Relaxed surfaces of Ge3Te2Se (P-3m1)

Miller indices refer to the conventional cell with roughly a = 4.2 Å, c = 10.2 Å. A slab's termination, or an adsorbate's site, needn't be the most stable one. Unless it was free, the lattice is the bulk crystal's, which may come from another functional.

A (10-12) slab (15 Ge, 5 Se and 10 Te atoms), relaxed in r2SCAN+rVV10 with the first 6 atoms held:
30
Lattice="4.1183 0 0 0 12.3191 0 0 0 26.0535" pbc="T T F"
Ge 0 12.157 12.946
Te 2.059 1.946 12.985
Ge 0 4.058 13.027
Se 2.059 10.218 13.027
Te 2.059 6.171 13.069
Ge 0 8.279 13.108
Te 2.059 6.076 7.123
Te 2.059 10.295 7.156
Se 2.059 1.94 7.334
Ge 0 4.216 7.272
Ge 0 8.443 7.368
Ge 0 0.306 7.474
Ge 2.059 2.086 9.934
Te 0 4.016 10.04
Ge 2.059 6.288 9.996
Ge 2.059 10.515 10.008
Se 0 12.249 10.05
Te 0 8.23 10.126
Te 0 12.206 15.928
Te 0 4.101 16.013
Se 0 8.187 16.004
Ge 2.059 9.921 16.046
Ge 2.059 1.829 16.057
Ge 2.059 6.031 16.12
Ge 0 7.811 18.579
Se 2.059 6.177 18.719
Ge 0 11.993 18.686
Ge 0 3.901 18.782
Te 2.059 2.041 18.93
Te 2.059 10.141 18.898

A (10-13) slab (15 Ge, 5 Se and 10 Te atoms), relaxed in r2SCAN+rVV10 with the first 10 atoms held:
30
Lattice="4.1183 0 0 2.0592 14.6752 0 0 0 26.0054" pbc="T T F"
Ge 2.059 5.354 11.096
Te 4.118 7.412 11.552
Ge 2.059 9.474 12.012
Te 4.118 11.536 12.472
Ge 2.059 13.595 12.928
Se 2.059 0.837 13.232
Ge 4.118 2.753 13.537
Te 2.059 4.812 13.993
Ge 4.118 6.874 14.453
Te 2.059 8.936 14.913
Ge 0.129 0.078 7.345
Te 2.229 1.89 7.406
Ge 4.003 4.155 8.219
Se 2.17 5.942 8.38
Ge 3.859 7.88 8.856
Te 2.075 10.011 9.062
Ge 4 11.894 9.755
Te 2.12 14.165 10.057
Ge 2.059 1.415 10.616
Se 4.168 3.537 10.636
Ge 4.084 11.117 15.642
Se 2.066 12.862 15.775
Ge 2.05 0.406 16.165
Te 4.131 2.252 16.299
Ge 2.027 4.567 16.77
Te 4.133 6.35 17.284
Ge 1.968 8.755 17.665
Se 4.103 10.371 18.055
Ge 2.042 12.807 18.389
Te 4.113 14.601 18.852

A (10-11) slab (30 Ge, 10 Se and 20 Te atoms), relaxed in r2SCAN+rVV10 with the first 30 atoms held:
60
Lattice="4.1183 0 0 0 21.3166 0 0 0 31.0648" pbc="T T F"
Te 0 10.315 11.635
Te 2.059 20.973 11.635
Ge 2.059 8.271 12.171
Ge 0 18.93 12.171
Te 0 6.228 12.707
Te 2.059 16.886 12.707
Ge 2.059 4.189 13.245
Ge 0 14.847 13.245
Se 0 2.345 13.852
Se 2.059 13.004 13.852
Ge 2.059 0.502 14.459
Ge 0 11.16 14.459
Te 2.059 9.121 14.996
Te 0 19.78 14.996
Ge 0 7.078 15.532
Ge 2.059 17.736 15.532
Te 2.059 5.034 16.068
Te 0 15.693 16.068
Ge 0 2.995 16.606
Ge 2.059 13.654 16.606
Se 2.059 1.152 17.213
Se 0 11.81 17.213
Ge 2.059 9.967 17.82
Ge 0 20.625 17.82
Te 0 7.928 18.357
Te 2.059 18.586 18.357
Ge 2.059 5.884 18.893
Ge 0 16.543 18.893
Te 0 3.841 19.429
Te 2.059 14.499 19.429
Se 0 4.826 7.251
Ge 2.059 3.274 7.705
Te 0 0.835 8.168
Te 2.059 11.815 8.19
Ge 0 13.673 8.151
Ge 2.059 20.423 8.916
Ge 0 9.487 9.025
Te 2.059 7.579 9.27
Te 0 18.102 9.352
Ge 0 5.468 9.683
Ge 2.059 16.347 9.948
Se 2.059 3.589 10.297
Se 0 14.148 10.644
Ge 0 1.733 10.792
Ge 2.059 12.417 11.078
Ge 2.059 1.739 19.986
Ge 0 12.422 20.273
Se 0 0.007 20.421
Se 2.059 10.567 20.768
Ge 2.059 19.126 21.116
Ge 0 8.688 21.382
Te 0 17.37 21.713
Te 2.059 6.577 21.795
Ge 0 4.669 22.04
Ge 2.059 15.05 22.149
Ge 0 0.483 22.914
Te 2.059 2.341 22.875
Te 0 13.321 22.896
Ge 2.059 10.882 23.36
Se 0 9.33 23.813

A (10-10) slab (12 Ge, 4 Se and 8 Te atoms), relaxed in r2SCAN+rVV10 with the first 12 atoms held:
24
Lattice="4.1183 0 0 0 10.0438 0 0 0 29.7152" pbc="T T F"
Te 2.059 1.746 11.885
Ge 2.059 6.556 11.885
Ge 0 0 13.074
Se 0 5.022 13.074
Ge 2.059 3.488 14.263
Te 2.059 8.298 14.263
Te 0 1.746 15.452
Ge 0 6.556 15.452
Ge 2.059 0 16.641
Se 2.059 5.022 16.641
Ge 0 3.488 17.83
Te 0 8.298 17.83
Ge 2.059 3.541 7.523
Te 0 1.801 8.22
Se 2.059 5.019 9.542
Ge 2.059 0.017 9.785
Ge 0 3.589 10.544
Te 0 8.302 10.649
Te 2.059 1.742 19.066
Ge 2.059 6.455 19.171
Ge 0 10.027 19.93
Se 0 5.025 20.173
Te 2.059 8.243 21.495
Ge 0 6.503 22.192
